Relaxed surfaces of ZrEu4N4 (C2/c)

Miller indices refer to the conventional cell with roughly a = 6.2 Å, b = 17.7 Å, c = 6.0 Å, beta = 109.5°. A slab's termination, or an adsorbate's site, needn't be the most stable one. Unless it was free, the lattice is the bulk crystal's, which may come from another functional.

A (010) slab (16 Eu, 16 N and 4 Zr atoms, net moment 111.9 μB), relaxed in r2SCAN:
36
Lattice="6.0658 0 0 -2.0655 5.7716 0 0 0 33.1673" pbc="T T F"
Eu 4.549 0 7.949
Eu 1.516 0 9.632
Eu 3.517 2.886 9.642
N 5.373 1.24 9.714
N 1.66 4.531 9.714
Eu 0.484 2.886 11.171
Zr 4.549 0 11.265
N 2.576 1.297 11.309
N 4.457 4.474 11.309
N -0.42 1.287 12.96
Eu 3.517 2.886 13.013
N 1.387 4.484 12.96
Zr 1.516 0 13.058
Eu 4.549 0 14.633
N 2.401 1.308 14.621
Eu 0.484 2.886 14.574
N -1.433 4.464 14.621
Eu 1.516 0 16.538
Eu 3.517 2.886 16.629
N 2.632 1.578 18.546
Eu 0.484 2.886 18.534
N 4.401 4.194 18.546
Eu 4.549 0 18.593
Zr 3.517 2.886 20.109
Eu 1.516 0 20.154
N 5.453 1.598 20.207
N 1.58 4.173 20.207
N 2.457 1.588 21.859
Zr 0.484 2.886 21.902
N -1.489 4.183 21.859
Eu 4.549 0 21.996
Eu 1.516 0 23.526
N -0.34 1.646 23.453
Eu 3.517 2.886 23.535
N 1.307 4.126 23.453
Eu 0.484 2.886 25.219

A (10-1) slab (40 Eu, 40 N and 10 Zr atoms, net moment 277.4 μB), relaxed in r2SCAN:
90
Lattice="7.0224 0 0 0 17.7957 0 0 0 25.7601" pbc="T T F"
Eu 0.839 4.288 7.56
Eu 4.35 4.609 7.56
Eu 4.358 1.038 7.833
Eu 0.847 7.86 7.833
Eu 0.856 11.154 7.817
Eu 4.388 11.2 7.835
Eu 0.877 15.493 7.835
Eu 4.367 15.539 7.817
N 2.409 2.544 7.975
N 6.314 2.546 8.001
N 2.803 6.352 8.001
N 5.92 6.354 7.975
N 2.749 9.574 7.983
N 6.26 17.119 7.983
Zr 0.853 0.99 8.188
Zr 4.364 7.908 8.188
N 6.03 9.576 8.152
N 2.518 17.117 8.152
N 0.663 11.345 10.238
Eu 6.108 13.29 10.223
Eu 2.597 13.403 10.223
N 4.174 15.349 10.238
N 0.891 0.93 10.266
N 4.403 7.967 10.266
N 4.52 11.372 10.327
N 1.009 15.322 10.327
Eu 2.632 2.597 10.412
Eu 6.033 2.574 10.407
Eu 2.522 6.324 10.407
Eu 6.143 6.301 10.412
Eu 2.582 9.758 10.433
Zr 6.148 9.798 10.389
Zr 2.636 16.895 10.389
Eu 6.093 16.936 10.433
N 4.261 0.859 10.551
N 0.75 8.039 10.551
N 6.159 9.717 12.682
N 2.648 16.976 12.682
Eu 0.808 0.911 12.88
Zr 4.319 0.945 12.88
N 2.743 2.495 12.905
N 5.896 2.495 12.855
Eu 4.319 4.438 12.88
Eu 0.808 4.46 12.88
N 2.384 6.403 12.855
N 6.254 6.403 12.905
Zr 0.808 7.953 12.88
Eu 4.319 7.986 12.88
Eu 0.808 11.417 12.88
Eu 4.319 11.382 12.88
Eu 0.808 15.312 12.88
Eu 4.319 15.276 12.88
N 2.48 9.717 13.078
N 5.991 16.976 13.078
N 4.378 0.859 15.209
N 0.867 8.039 15.209
Eu 6.007 2.597 15.348
Eu 2.496 6.301 15.348
Eu 6.057 9.758 15.328
Eu 2.546 16.936 15.328
Eu 2.606 2.574 15.353
Eu 6.117 6.324 15.353
Zr 2.491 9.798 15.371
N 4.118 11.372 15.433
N 0.607 15.322 15.433
Zr 6.002 16.895 15.371
N 0.725 0.93 15.494
N 4.236 7.967 15.494
N 0.953 11.345 15.522
Eu 2.53 13.29 15.537
Eu 6.042 13.403 15.537
N 4.464 15.349 15.522
Zr 0.763 0.99 17.572
Zr 4.275 7.908 17.572
N 2.609 9.576 17.609
N 6.12 17.117 17.609
N 2.325 2.546 17.759
N 6.229 2.544 17.785
N 2.718 6.354 17.785
N 5.836 6.352 17.759
N 5.89 9.574 17.777
N 2.379 17.119 17.777
Eu 4.28 1.038 17.928
Eu 0.769 7.86 17.928
Eu 0.76 11.154 17.944
Eu 4.251 11.2 17.926
Eu 0.739 15.493 17.926
Eu 4.271 15.539 17.944
Eu 0.777 4.288 18.2
Eu 4.288 4.609 18.2

A (11-1) slab (24 Eu, 24 N and 6 Zr atoms, net moment 167.9 μB), relaxed in r2SCAN:
54
Lattice="7.0224 0 0 1.7835 9.2404 0 0 0 28.8021" pbc="T T F"
Eu 2.579 5.511 7.702
Eu 6.115 5.453 7.71
N 4.481 6.954 8.3
N 7.749 6.919 8.455
Eu 2.58 8.634 8.628
Zr 6.099 8.486 8.991
N 5.881 0.791 9.238
Eu 4.309 2.571 9.17
N 2.741 0.788 9.267
Eu 0.798 2.76 9.363
N 2.381 4.63 9.922
N 6.256 4.574 10.005
Eu 4.303 6.068 10.602
Zr 7.878 6.067 10.555
N 6.138 7.827 10.96
N 2.475 7.687 11.198
Eu 2.468 0.117 11.563
Eu 6.091 0.147 11.576
Eu 6.05 3.847 12.441
Eu 2.552 3.815 12.457
N 7.882 5.478 12.77
N 4.215 5.391 13.148
Zr 2.536 7.115 13.508
Eu 6.052 7.084 13.478
N 4.11 8.607 13.919
N 7.977 8.598 13.968
Eu 0.751 1.227 14.425
Eu 4.265 1.29 14.377
N 5.845 3.159 14.834
N 2.689 3.149 14.883
Zr 4.263 4.641 15.294
Eu 7.77 4.673 15.324
N 2.584 6.366 15.654
N 5.939 6.279 16.032
Eu 4.247 7.942 16.345
Eu 7.772 7.91 16.361
Eu 2.548 2.399 17.239
Eu 5.947 2.369 17.226
N 4.324 4.069 17.604
N 7.683 3.929 17.842
Eu 2.496 5.689 18.2
Zr 5.944 5.69 18.247
N 7.566 7.182 18.797
N 4.418 7.126 18.88
Eu 6.001 8.996 19.439
N 2.275 1.728 19.535
N 6.158 1.725 19.564
Eu 2.491 9.186 19.632
Zr 0.7 3.27 19.811
Eu 4.219 3.122 20.175
N 6.072 4.838 20.347
N 2.318 4.802 20.502
Eu 4.221 6.245 21.1
Eu 7.706 6.303 21.092

A (151) slab (40 Eu, 40 N and 10 Zr atoms, net moment 278.6 μB), relaxed in r2SCAN:
90
Lattice="9.9714 0 0 -2.591 12.4986 0 0 0 25.9615" pbc="T T F"
Eu -1.208 12.218 7.461
Eu 3.542 12.223 7.459
Eu 6.314 5.332 7.943
Eu 1.163 5.352 7.93
Eu 3.686 7.599 7.93
Eu 8.761 2.426 7.995
Eu 3.75 2.676 7.959
Eu 6.248 10.005 8.004
N 1.153 12.229 8.014
N 8.843 0.064 8.079
N 8.75 5.482 8.119
N 1.034 7.739 8.143
N -1.134 9.922 8.146
N 3.415 10.006 8.082
N 3.707 5.096 8.246
N 6.449 7.617 8.248
Zr -1.253 7.631 8.326
Zr 1.156 9.971 8.303
Zr 3.756 5.096 10.323
Eu 3.819 0.143 10.384
N 3.797 2.824 10.355
N 6.09 5.235 10.426
N 3.906 7.455 10.431
N -1.366 7.609 10.411
N 6.168 9.879 10.45
Eu 3.738 9.951 10.413
N 1.205 10.092 10.358
Eu 8.744 0.066 10.469
Eu 6.268 2.774 10.528
Eu 8.754 5.066 10.486
Zr 6.174 7.564 10.495
Eu -1.328 10.052 10.518
N 8.752 2.585 10.597
Eu 1.29 2.74 10.559
N 1.447 5.095 10.588
Eu 1.294 7.534 10.581
N 6.258 7.605 12.719
Zr 8.749 2.621 12.924
N 1.142 2.761 12.939
Eu -1.236 7.419 12.87
Eu 3.754 7.441 12.871
N 8.807 0.432 12.963
Eu 3.806 2.64 12.966
N 6.465 2.641 12.954
N 8.908 4.976 13.022
Zr 1.3 5.117 13.038
N 3.585 5.096 13.007
Eu 6.244 5.098 12.995
N 1.243 7.306 12.998
Eu 6.193 10.042 12.963
Eu 1.266 10.194 12.999
Eu 1.315 0.319 13.092
Eu 6.296 0.297 13.09
N 3.792 0.133 13.242
Eu 8.755 0.204 15.38
N 8.603 2.642 15.374
Eu 3.782 4.963 15.434
Eu 8.76 4.997 15.402
N 1.298 5.153 15.364
Eu -1.185 10.184 15.444
Zr 3.876 0.174 15.466
N 6.144 0.283 15.531
N 3.96 2.503 15.536
Eu 1.296 2.672 15.475
Eu 1.306 7.672 15.492
Eu 3.721 10.285 15.548
N 1.291 10.357 15.512
N 1.445 0.129 15.551
Zr 6.294 2.642 15.638
N 6.253 4.914 15.606
Eu 6.231 7.595 15.577
N 6.254 10.144 15.604
Zr 1.331 0.106 17.635
N 3.601 0.12 17.714
N 6.343 2.642 17.716
Zr 6.303 10.265 17.659
N 1.299 2.256 17.842
N -1.378 10.314 17.816
N 6.425 12.497 17.819
N 1.207 7.673 17.882
N 6.306 8.007 17.948
N 4.044 10.23 17.879
Eu 6.364 0.138 18.032
Eu 3.736 2.406 18.019
Eu 8.886 2.386 18.031
Eu 6.3 5.062 18.003
Eu 1.289 5.312 17.967
Eu 1.211 10.231 17.958
Eu -1.305 8.019 18.5
Eu 3.917 8.013 18.502
